Relaxed surfaces of SnNi5O8 (Cmmm)

Miller indices refer to the conventional cell with roughly a = 6.0 Å, b = 8.3 Å, c = 5.9 Å. A slab's termination, or an adsorbate's site, needn't be the most stable one. Unless it was free, the lattice is the bulk crystal's, which may come from another functional.

A (101) slab (20 Ni, 32 O and 4 Sn atoms, net moment 4 μB), relaxed in r2SCAN+U:
56
Lattice="8.3805 0 0 0 8.3931 0 0 0 21.0102" pbc="T T F"
O 8.377 6.18 6.989
O 4.191 1.838 7.211
Ni 4.186 0.046 7.428
O 2.328 0.058 7.422
O 6.05 0.052 7.424
O 2.005 4.201 7.424
O 6.356 4.188 7.426
Sn 8.37 4.251 7.413
Ni 1.988 6.412 7.376
Ni 6.391 6.427 7.375
O 4.189 6.563 7.378
Ni 2.229 2.11 7.476
Ni 6.191 2.083 7.454
O 8.355 2.18 7.515
Ni 6.257 0.05 9.448
Ni 2.111 0.052 9.448
Ni 8.372 2.106 9.443
O 2.142 6.308 9.441
Sn 4.181 6.307 9.446
O 4.177 8.341 9.429
O 0.005 0.241 9.506
O 1.862 2.12 9.46
O 6.501 2.106 9.456
O 8.37 3.988 9.453
Ni 2.071 4.183 9.508
Ni 6.286 4.169 9.503
O 6.222 6.299 9.464
O 4.18 4.248 9.704
O 8.37 2.066 11.318
Ni 2.097 2.135 11.519
Ni 6.252 2.122 11.511
O 4.213 6.069 11.524
O 2.029 0.005 11.573
O 6.327 0 11.582
Sn 8.37 0.009 11.588
O 4.172 2.323 11.57
O 2.312 4.204 11.564
Ni 4.182 4.202 11.583
O 6.052 4.188 11.563
Ni 2.061 6.256 11.577
Ni 6.312 6.252 11.562
O 8.351 6.368 11.589
O 4.156 4.128 13.505
Ni 6.449 4.181 13.541
O 2.16 2.112 13.593
Sn 4.175 2.062 13.613
O 6.191 2.103 13.589
Ni 1.979 4.22 13.571
O 6.509 6.24 13.555
O 1.849 6.261 13.593
Ni 8.37 6.26 13.599
O 8.365 8.148 13.649
Ni 6.173 8.296 13.642
Ni 2.187 8.279 13.653
O 8.38 4.464 13.84
O 4.173 0.135 14.044

A (101) slab (20 Ni, 32 O and 4 Sn atoms), relaxed in r2SCAN+U:
56
Lattice="8.3805 0 0 0 8.3931 0 0 0 21.0102" pbc="T T F"
O 8.371 6.184 5.726
O 4.184 1.816 5.954
Ni 1.979 6.422 6.109
Ni 6.384 6.424 6.107
O 4.177 6.563 6.117
O 2.328 0.048 6.178
Ni 4.181 0.057 6.216
O 6.035 0.051 6.176
Ni 2.217 2.107 6.209
Ni 6.149 2.105 6.2
O 2.007 4.218 6.175
O 6.361 4.212 6.17
Sn 8.375 4.252 6.15
O 0.001 2.183 6.272
O 4.184 8.345 8.052
Ni 2.077 0.045 8.188
Ni 6.293 0.044 8.186
O 1.862 2.111 8.211
O 6.506 2.107 8.209
Ni 8.374 2.11 8.193
O 8.374 3.987 8.198
Ni 6.298 4.168 8.247
O 2.147 6.309 8.194
Sn 4.184 6.251 8.153
O 6.22 6.308 8.189
O 8.374 0.229 8.278
Ni 2.069 4.172 8.251
O 4.182 4.216 8.437
O 8.373 2.091 10.074
O 4.187 6.079 10.234
O 2.031 0.002 10.321
Ni 2.106 2.139 10.265
Ni 6.257 2.136 10.26
O 4.18 2.322 10.314
O 2.315 4.199 10.304
Ni 4.184 4.198 10.318
O 6.052 4.199 10.3
Ni 2.103 6.265 10.324
Ni 6.27 6.262 10.324
O 6.337 8.391 10.318
Sn 8.374 0.056 10.358
O 8.374 6.356 10.456
O 4.191 4.125 12.239
O 2.17 2.095 12.344
O 6.195 2.092 12.336
Ni 1.957 4.205 12.311
Ni 6.403 4.2 12.303
O 1.846 6.261 12.334
O 6.517 6.256 12.336
Ni 8.371 6.252 12.297
Sn 4.183 2.056 12.361
O 8.373 8.138 12.395
Ni 2.196 8.28 12.404
Ni 6.17 8.274 12.402
O 8.37 4.491 12.558
O 4.183 0.124 12.785

A (101) slab with H added as an adsorbate (1 H, 20 Ni, 32 O and 4 Sn atoms, net moment 3 μB), relaxed in r2SCAN+U with the first 14 atoms held:
57
Lattice="8.3805 0 0 0 8.3931 0 0 0 21.0102" pbc="T T F"
O 8.371 6.184 5.726
O 4.184 1.816 5.954
Ni 1.979 6.422 6.109
Ni 6.384 6.424 6.107
O 4.177 6.563 6.117
O 2.328 0.048 6.178
Ni 4.181 0.057 6.216
O 6.035 0.051 6.176
Ni 2.217 2.107 6.209
Ni 6.149 2.105 6.2
O 2.007 4.218 6.175
O 6.361 4.212 6.17
Sn 8.375 4.252 6.15
O 0.001 2.183 6.272
O 4.19 8.349 8.046
Ni 6.323 0.001 8.158
Ni 2.076 0.059 8.198
O 1.845 2.134 8.23
O 6.489 2.095 8.167
Ni 8.361 2.129 8.202
O 8.369 3.995 8.2
Ni 6.297 4.167 8.244
O 2.157 6.319 8.195
Sn 4.19 6.254 8.161
O 6.228 6.289 8.17
O 0 0.258 8.298
Ni 2.074 4.19 8.26
O 4.195 4.216 8.453
Ni 6.05 1.983 10.105
O 8.313 2.109 10.148
O 4.228 6.082 10.238
O 2.019 0.056 10.317
Ni 2.091 2.164 10.293
O 4.117 2.338 10.344
O 6.116 4.137 10.284
O 2.335 4.245 10.307
Ni 4.201 4.213 10.34
Ni 6.307 6.209 10.331
Ni 2.097 6.307 10.35
O 6.309 8.334 10.252
Sn 8.358 0.005 10.373
O 8.372 6.358 10.436
Ni 7.498 3.369 11.635
O 6.218 1.978 12.17
O 4.116 4.2 12.258
Ni 2.207 0.004 12.417
O 2.174 2.136 12.352
Sn 4.204 2.178 12.413
Ni 2.098 4.309 12.361
Ni 0.057 6.27 12.42
O 1.995 6.403 12.359
O 6.356 6.405 12.373
O 8.331 8.232 12.413
Ni 6.142 8.375 12.374
O 0.192 4.459 12.687
H 5.676 5.821 12.743
O 4.193 0.257 12.866

A (101) slab with H added as an adsorbate (1 H, 20 Ni, 32 O and 4 Sn atoms, net moment 3 μB), relaxed in r2SCAN+U with the first 14 atoms held:
57
Lattice="8.3805 0 0 0 8.3931 0 0 0 21.0102" pbc="T T F"
O 8.371 6.184 5.726
O 4.184 1.816 5.954
Ni 1.979 6.422 6.109
Ni 6.384 6.424 6.107
O 4.177 6.563 6.117
O 2.328 0.048 6.178
Ni 4.181 0.057 6.216
O 6.035 0.051 6.176
Ni 2.217 2.107 6.209
Ni 6.149 2.105 6.2
O 2.007 4.218 6.175
O 6.361 4.212 6.17
Sn 8.375 4.252 6.15
O 0.001 2.183 6.272
O 4.184 8.352 8.054
Ni 2.078 0.046 8.188
Ni 6.292 0.046 8.186
O 1.861 2.111 8.213
O 6.506 2.108 8.21
Ni 8.374 2.108 8.191
O 8.374 3.985 8.198
Ni 2.063 4.176 8.247
Ni 6.303 4.174 8.245
O 2.149 6.311 8.194
Sn 4.183 6.261 8.158
O 6.216 6.31 8.189
O 8.372 0.234 8.268
O 4.183 4.216 8.437
O 8.372 2.072 10.074
O 4.186 6.073 10.234
O 2.038 0.01 10.336
O 6.327 0.006 10.336
Sn 8.373 0.02 10.347
Ni 2.092 2.136 10.265
Ni 6.27 2.135 10.264
O 4.179 2.318 10.304
O 2.313 4.195 10.298
Ni 4.183 4.198 10.303
O 6.053 4.197 10.299
Ni 2.073 6.262 10.337
Ni 6.293 6.26 10.336
O 8.377 6.371 10.426
O 4.183 4.126 12.231
Sn 4.179 2.042 12.342
Ni 2.068 4.221 12.305
Ni 6.306 4.222 12.306
O 2.176 2.122 12.363
O 6.181 2.113 12.361
O 1.905 6.227 12.384
O 6.461 6.239 12.383
Ni 8.375 6.332 12.412
O 0.002 8.243 12.419
Ni 2.202 8.276 12.398
Ni 6.138 8.272 12.396
O 8.368 4.301 12.74
O 4.171 0.122 12.806
H 8.372 4.006 13.66

A (101) slab with H added as an adsorbate (1 H, 20 Ni, 32 O and 4 Sn atoms, net moment 1 μB), relaxed in r2SCAN+U with the first 14 atoms held:
57
Lattice="8.3805 0 0 0 8.3931 0 0 0 21.0102" pbc="T T F"
O 8.371 6.184 5.726
O 4.184 1.816 5.954
Ni 1.979 6.422 6.109
Ni 6.384 6.424 6.107
O 4.177 6.563 6.117
O 2.328 0.048 6.178
Ni 4.181 0.057 6.216
O 6.035 0.051 6.176
Ni 2.217 2.107 6.209
Ni 6.149 2.105 6.2
O 2.007 4.218 6.175
O 6.361 4.212 6.17
Sn 8.375 4.252 6.15
O 0.001 2.183 6.272
Sn 4.182 6.22 8.139
O 4.184 8.329 8.053
Ni 2.085 0.036 8.187
Ni 6.284 0.031 8.184
O 1.863 2.102 8.224
O 6.501 2.093 8.214
Ni 8.373 2.105 8.197
O 8.373 3.975 8.203
Ni 2.091 4.162 8.249
Ni 6.274 4.157 8.239
O 2.137 6.311 8.206
O 6.229 6.311 8.201
O 8.371 0.215 8.282
O 4.183 4.214 8.289
O 8.365 2.08 10.088
O 4.188 6.091 10.228
Sn 8.372 0.048 10.348
Ni 2.114 2.135 10.28
Ni 6.239 2.119 10.256
O 2.307 4.195 10.346
Ni 4.183 4.211 10.305
O 6.072 4.184 10.328
Ni 6.262 6.241 10.32
Ni 2.11 6.252 10.329
O 2.024 8.38 10.339
O 6.335 8.374 10.345
O 4.181 2.329 10.435
O 8.378 6.331 10.512
Ni 6.611 4.099 12.238
Ni 1.924 4.164 12.335
Ni 0.005 6.249 12.32
O 2.188 2.021 12.378
Sn 4.193 1.988 12.437
O 6.193 2.103 12.373
O 6.529 6.189 12.358
O 1.848 6.277 12.365
O 8.338 8.119 12.399
Ni 6.185 8.219 12.407
Ni 2.194 8.271 12.406
O 0.05 4.481 12.605
O 3.966 4.087 12.708
O 4.214 0.058 12.849
H 4.311 4.783 13.282

A (101) slab with H added as an adsorbate (1 H, 20 Ni, 32 O and 4 Sn atoms, net moment 3 μB), relaxed in r2SCAN+U with the first 14 atoms held:
57
Lattice="8.3805 0 0 0 8.3931 0 0 0 21.0102" pbc="T T F"
O 8.371 6.184 5.726
O 4.184 1.816 5.954
Ni 1.979 6.422 6.109
Ni 6.384 6.424 6.107
O 4.177 6.563 6.117
O 2.328 0.048 6.178
Ni 4.181 0.057 6.216
O 6.035 0.051 6.176
Ni 2.217 2.107 6.209
Ni 6.149 2.105 6.2
O 2.007 4.218 6.175
O 6.361 4.212 6.17
Sn 8.375 4.252 6.15
O 0.001 2.183 6.272
O 4.183 8.34 8.045
Sn 4.183 6.236 8.142
Ni 2.083 0.034 8.185
Ni 6.284 0.034 8.184
O 1.862 2.097 8.222
O 6.502 2.093 8.213
Ni 8.372 2.101 8.196
O 8.371 3.971 8.199
Ni 6.285 4.161 8.245
O 2.136 6.314 8.204
O 6.231 6.314 8.201
O 8.37 0.21 8.28
Ni 2.08 4.163 8.253
O 4.182 4.228 8.327
O 8.365 2.074 10.09
O 4.192 6.172 10.221
Sn 8.37 0.042 10.347
Ni 2.11 2.118 10.273
Ni 6.235 2.115 10.255
O 2.234 4.175 10.331
Ni 4.169 4.233 10.318
O 6.127 4.18 10.332
Ni 2.108 6.249 10.327
Ni 6.269 6.245 10.319
O 2.02 8.376 10.344
O 4.178 2.261 10.43
O 6.338 8.371 10.351
O 8.377 6.328 10.514
Ni 6.608 4.088 12.246
Ni 1.903 4.144 12.321
Ni 0.002 6.241 12.325
O 2.192 2.019 12.394
Sn 4.195 1.952 12.42
O 6.192 2.085 12.39
O 6.525 6.189 12.356
O 1.848 6.261 12.362
O 8.343 8.112 12.4
Ni 6.185 8.213 12.415
Ni 2.182 8.256 12.414
O 4.002 4.121 12.535
O 0.041 4.479 12.638
O 4.206 0.029 12.862
H 4.271 4.874 13.079

A (101) slab with H added as an adsorbate (1 H, 20 Ni, 32 O and 4 Sn atoms, net moment 1 μB), relaxed in r2SCAN+U with the first 14 atoms held:
57
Lattice="8.3805 0 0 0 8.3931 0 0 0 21.0102" pbc="T T F"
O 8.371 6.184 5.726
O 4.184 1.816 5.954
Ni 1.979 6.422 6.109
Ni 6.384 6.424 6.107
O 4.177 6.563 6.117
O 2.328 0.048 6.178
Ni 4.181 0.057 6.216
O 6.035 0.051 6.176
Ni 2.217 2.107 6.209
Ni 6.149 2.105 6.2
O 2.007 4.218 6.175
O 6.361 4.212 6.17
Sn 8.375 4.252 6.15
O 0.001 2.183 6.272
O 4.185 8.348 8.052
Ni 2.082 0.045 8.181
Ni 6.294 0.044 8.188
O 1.864 2.113 8.202
O 6.504 2.111 8.212
Ni 8.373 2.109 8.186
O 8.374 3.986 8.198
Ni 2.065 4.177 8.244
O 2.156 6.306 8.18
Sn 4.189 6.253 8.164
O 6.216 6.306 8.188
O 8.376 0.239 8.253
Ni 6.306 4.175 8.263
O 4.188 4.208 8.469
O 8.377 2.065 10.067
Ni 2.07 2.148 10.23
O 4.176 6.068 10.248
O 2.056 0.038 10.317
O 6.328 0.027 10.331
Sn 8.378 0.002 10.331
Ni 6.274 2.136 10.268
O 2.298 4.189 10.299
Ni 4.166 4.198 10.343
O 6.039 4.189 10.34
Ni 2.043 6.247 10.289
Ni 6.308 6.262 10.346
O 4.132 2.31 10.382
O 8.374 6.383 10.352
O 4.104 4.114 12.29
Ni 6.515 4.243 12.318
Ni 1.936 4.312 12.305
O 1.888 6.278 12.326
Ni 2.286 8.156 12.339
Sn 4.252 2.103 12.403
O 6.25 2.109 12.359
O 2.053 2.205 12.379
Ni 0.012 6.31 12.391
O 6.523 6.309 12.371
O 0.057 8.246 12.394
Ni 6.235 8.31 12.409
O 0.021 4.505 12.685
O 4.166 0.201 12.836
H 1.245 1.91 12.831

A (101) slab with H added as an adsorbate (1 H, 20 Ni, 32 O and 4 Sn atoms, net moment 1 μB), relaxed in r2SCAN+U with the first 14 atoms held:
57
Lattice="8.3805 0 0 0 8.3931 0 0 0 21.0102" pbc="T T F"
O 8.371 6.184 5.726
O 4.184 1.816 5.954
Ni 1.979 6.422 6.109
Ni 6.384 6.424 6.107
O 4.177 6.563 6.117
O 2.328 0.048 6.178
Ni 4.181 0.057 6.216
O 6.035 0.051 6.176
Ni 2.217 2.107 6.209
Ni 6.149 2.105 6.2
O 2.007 4.218 6.175
O 6.361 4.212 6.17
Sn 8.375 4.252 6.15
O 0.001 2.183 6.272
O 4.182 8.35 8.052
Ni 2.071 0.04 8.177
Ni 6.292 0.047 8.187
O 1.863 2.11 8.198
O 6.506 2.111 8.213
Ni 8.373 2.106 8.19
O 8.374 3.984 8.199
O 2.154 6.307 8.192
Sn 4.192 6.258 8.162
O 6.222 6.306 8.192
O 8.37 0.232 8.259
Ni 2.061 4.178 8.252
Ni 6.301 4.173 8.255
O 4.173 4.223 8.462
O 0.002 2.061 10.072
Ni 2.124 2.113 10.213
O 4.187 6.092 10.247
O 2.042 0.009 10.309
O 6.327 0.007 10.32
Sn 8.369 0.002 10.338
Ni 6.268 2.14 10.27
O 4.179 2.34 10.336
O 2.297 4.205 10.323
Ni 4.181 4.217 10.34
O 6.047 4.211 10.313
Ni 2.093 6.278 10.304
Ni 6.321 6.265 10.35
O 0.041 6.366 10.431
Ni 1.616 4.019 12.186
O 2.13 2.101 12.306
O 6.184 2.086 12.348
O 4.227 4.165 12.269
Ni 6.363 4.23 12.336
Ni 2.129 0.046 12.387
Sn 4.173 2.116 12.381
O 6.479 6.333 12.383
Ni 8.331 6.309 12.445
O 1.987 6.364 12.392
O 0.006 8.202 12.411
Ni 6.15 8.343 12.4
O 8.267 4.498 12.697
O 4.12 0.193 12.827
H 2.776 6.05 12.86

A (101) slab with H added as an adsorbate (1 H, 20 Ni, 32 O and 4 Sn atoms, net moment 3 μB), relaxed in r2SCAN+U with the first 14 atoms held:
57
Lattice="8.3805 0 0 0 8.3931 0 0 0 21.0102" pbc="T T F"
O 8.371 6.184 5.726
O 4.184 1.816 5.954
Ni 1.979 6.422 6.109
Ni 6.384 6.424 6.107
O 4.177 6.563 6.117
O 2.328 0.048 6.178
Ni 4.181 0.057 6.216
O 6.035 0.051 6.176
Ni 2.217 2.107 6.209
Ni 6.149 2.105 6.2
O 2.007 4.218 6.175
O 6.361 4.212 6.17
Sn 8.375 4.252 6.15
O 0.001 2.183 6.272
Sn 4.188 6.25 8.145
O 4.183 8.346 8.052
Ni 2.068 0.044 8.184
Ni 6.295 0.045 8.193
O 1.86 2.111 8.206
O 6.504 2.108 8.216
Ni 8.371 2.106 8.197
O 8.372 3.985 8.199
Ni 2.06 4.174 8.249
O 2.149 6.309 8.185
O 6.221 6.307 8.187
O 8.37 0.231 8.288
Ni 6.301 4.168 8.255
O 4.18 4.213 8.448
O 8.374 2.078 10.081
Ni 2.104 2.135 10.244
O 4.181 6.083 10.225
O 2.034 0.015 10.323
O 6.334 0.006 10.338
Ni 6.263 2.144 10.278
O 4.174 2.332 10.328
O 2.299 4.209 10.309
Ni 4.176 4.208 10.324
O 6.045 4.202 10.319
Ni 2.106 6.284 10.294
Ni 6.279 6.263 10.325
Sn 8.37 0.031 10.381
O 0.048 6.361 10.407
O 2.146 2.103 12.335
Ni 1.858 4.125 12.285
O 4.147 4.151 12.252
Ni 6.381 4.244 12.347
Ni 8.308 6.242 12.326
O 6.376 6.29 12.327
Ni 2.139 0.001 12.419
Sn 4.174 2.09 12.373
O 6.178 2.104 12.359
O 2.21 6.281 12.351
O 0.053 8.171 12.444
Ni 6.117 8.287 12.414
H 3.15 6.13 12.546
O 8.364 4.474 12.692
O 4.133 0.165 12.824

A (101) slab with H added as an adsorbate (1 H, 20 Ni, 32 O and 4 Sn atoms, net moment 1 μB), relaxed in r2SCAN+U with the first 14 atoms held:
57
Lattice="8.3805 0 0 0 8.3931 0 0 0 21.0102" pbc="T T F"
O 8.371 6.184 5.726
O 4.184 1.816 5.954
Ni 1.979 6.422 6.109
Ni 6.384 6.424 6.107
O 4.177 6.563 6.117
O 2.328 0.048 6.178
Ni 4.181 0.057 6.216
O 6.035 0.051 6.176
Ni 2.217 2.107 6.209
Ni 6.149 2.105 6.2
O 2.007 4.218 6.175
O 6.361 4.212 6.17
Sn 8.375 4.252 6.15
O 0.001 2.183 6.272
O 4.191 8.351 8.047
Ni 6.317 0.004 8.158
Ni 2.08 0.058 8.193
O 1.846 2.131 8.228
O 6.489 2.094 8.167
Ni 8.361 2.125 8.196
O 8.369 3.992 8.2
Ni 6.296 4.167 8.245
O 2.157 6.317 8.195
Sn 4.188 6.256 8.166
O 6.224 6.292 8.171
O -0.001 0.256 8.279
Ni 2.073 4.188 8.26
O 4.195 4.219 8.458
Ni 6.061 1.991 10.114
O 8.311 2.095 10.134
O 4.223 6.085 10.248
O 2.025 0.048 10.31
Ni 2.096 2.158 10.29
O 4.123 2.339 10.347
O 6.117 4.143 10.289
O 2.329 4.24 10.308
Ni 4.199 4.217 10.347
Ni 6.319 6.206 10.324
Ni 2.076 6.295 10.349
O 6.312 8.335 10.262
Sn 8.364 8.384 10.347
O 8.369 6.357 10.399
Ni 7.536 3.384 11.618
O 6.235 2 12.18
O 4.094 4.203 12.265
Ni 2.206 0.007 12.411
O 2.174 2.125 12.351
Sn 4.209 2.183 12.413
Ni 2.068 4.32 12.363
Ni 0.036 6.323 12.426
O 1.89 6.393 12.373
O 6.463 6.403 12.378
O 8.36 8.22 12.398
Ni 6.168 8.389 12.372
O 0.163 4.522 12.679
O 4.208 0.256 12.846
H 5.875 5.758 12.794

A (101) slab with H added as an adsorbate (1 H, 20 Ni, 32 O and 4 Sn atoms, net moment 1 μB), relaxed in r2SCAN+U with the first 14 atoms held:
57
Lattice="8.3805 0 0 0 8.3931 0 0 0 21.0102" pbc="T T F"
O 8.371 6.184 5.726
O 4.184 1.816 5.954
Ni 1.979 6.422 6.109
Ni 6.384 6.424 6.107
O 4.177 6.563 6.117
O 2.328 0.048 6.178
Ni 4.181 0.057 6.216
O 6.035 0.051 6.176
Ni 2.217 2.107 6.209
Ni 6.149 2.105 6.2
O 2.007 4.218 6.175
O 6.361 4.212 6.17
Sn 8.375 4.252 6.15
O 0.001 2.183 6.272
O 4.184 8.352 8.052
Ni 2.077 0.046 8.188
Ni 6.293 0.044 8.186
O 1.86 2.109 8.213
O 6.506 2.105 8.21
Ni 8.374 2.103 8.194
O 8.373 3.981 8.199
Ni 2.062 4.175 8.244
Ni 6.303 4.171 8.241
O 2.15 6.312 8.191
Sn 4.184 6.259 8.156
O 6.216 6.31 8.185
O 8.373 0.23 8.266
O 4.182 4.217 8.431
O 8.371 2.056 10.078
O 4.187 6.073 10.234
O 2.039 0.012 10.339
O 6.328 0.006 10.337
Ni 2.089 2.136 10.267
Ni 6.273 2.133 10.263
O 4.179 2.319 10.306
O 2.314 4.198 10.293
Ni 4.183 4.199 10.298
O 6.052 4.197 10.29
Ni 2.065 6.264 10.324
Ni 6.304 6.26 10.325
Sn 8.373 8.388 10.346
O 8.376 6.35 10.391
O 4.184 4.138 12.227
Sn 4.181 2.044 12.342
Ni 6.288 4.242 12.289
Ni 2.075 4.25 12.29
O 2.179 2.142 12.368
O 6.183 2.138 12.362
O 1.851 6.266 12.381
O 6.512 6.26 12.38
Ni 8.371 6.289 12.396
O 8.373 8.168 12.418
Ni 2.195 8.281 12.405
Ni 6.167 8.277 12.402
O 8.369 4.371 12.688
O 4.18 0.122 12.795
H 8.373 4.129 13.622

A (101) slab (20 Ni, 32 O and 4 Sn atoms), relaxed in r2SCAN+U with the first 14 atoms held:
56
Lattice="8.3805 0 0 0 8.3931 0 0 0 21.0102" pbc="T T F"
O 8.371 6.184 5.726
O 4.184 1.816 5.954
Ni 1.979 6.422 6.109
Ni 6.384 6.424 6.107
O 4.177 6.563 6.117
O 2.328 0.048 6.178
Ni 4.181 0.057 6.216
O 6.035 0.051 6.176
Ni 2.217 2.107 6.209
Ni 6.149 2.105 6.2
O 2.007 4.218 6.175
O 6.361 4.212 6.17
Sn 8.375 4.252 6.15
O 0.001 2.183 6.272
O 4.192 8.349 8.046
Ni 6.317 0.001 8.158
Ni 2.08 0.058 8.193
O 1.843 2.132 8.227
O 6.487 2.095 8.166
Ni 8.359 2.128 8.196
O 8.367 3.994 8.199
Ni 6.295 4.167 8.247
O 2.158 6.318 8.196
Sn 4.191 6.253 8.165
O 6.227 6.291 8.183
O 8.378 0.257 8.281
Ni 2.074 4.188 8.256
O 4.196 4.217 8.447
Ni 6.059 1.986 10.108
O 8.305 2.103 10.14
O 4.219 6.078 10.246
O 2.025 0.049 10.298
Sn 8.361 0.004 10.348
Ni 2.09 2.157 10.288
O 4.118 2.33 10.336
O 6.109 4.133 10.29
O 2.325 4.236 10.295
Ni 4.191 4.206 10.338
Ni 2.092 6.299 10.348
O 6.311 8.335 10.254
Ni 6.297 6.18 10.369
O 0.013 6.36 10.414
Ni 7.497 3.381 11.652
O 6.225 1.963 12.171
O 4.072 4.186 12.243
O 2.168 2.107 12.346
Ni 2.072 4.324 12.348
O 6.582 6.503 12.289
Ni 2.206 0.005 12.407
Sn 4.201 2.179 12.406
Ni 0.057 6.35 12.408
O 1.916 6.397 12.369
O 0.037 8.247 12.399
Ni 6.136 8.35 12.377
O 0.174 4.54 12.631
O 4.211 0.251 12.843
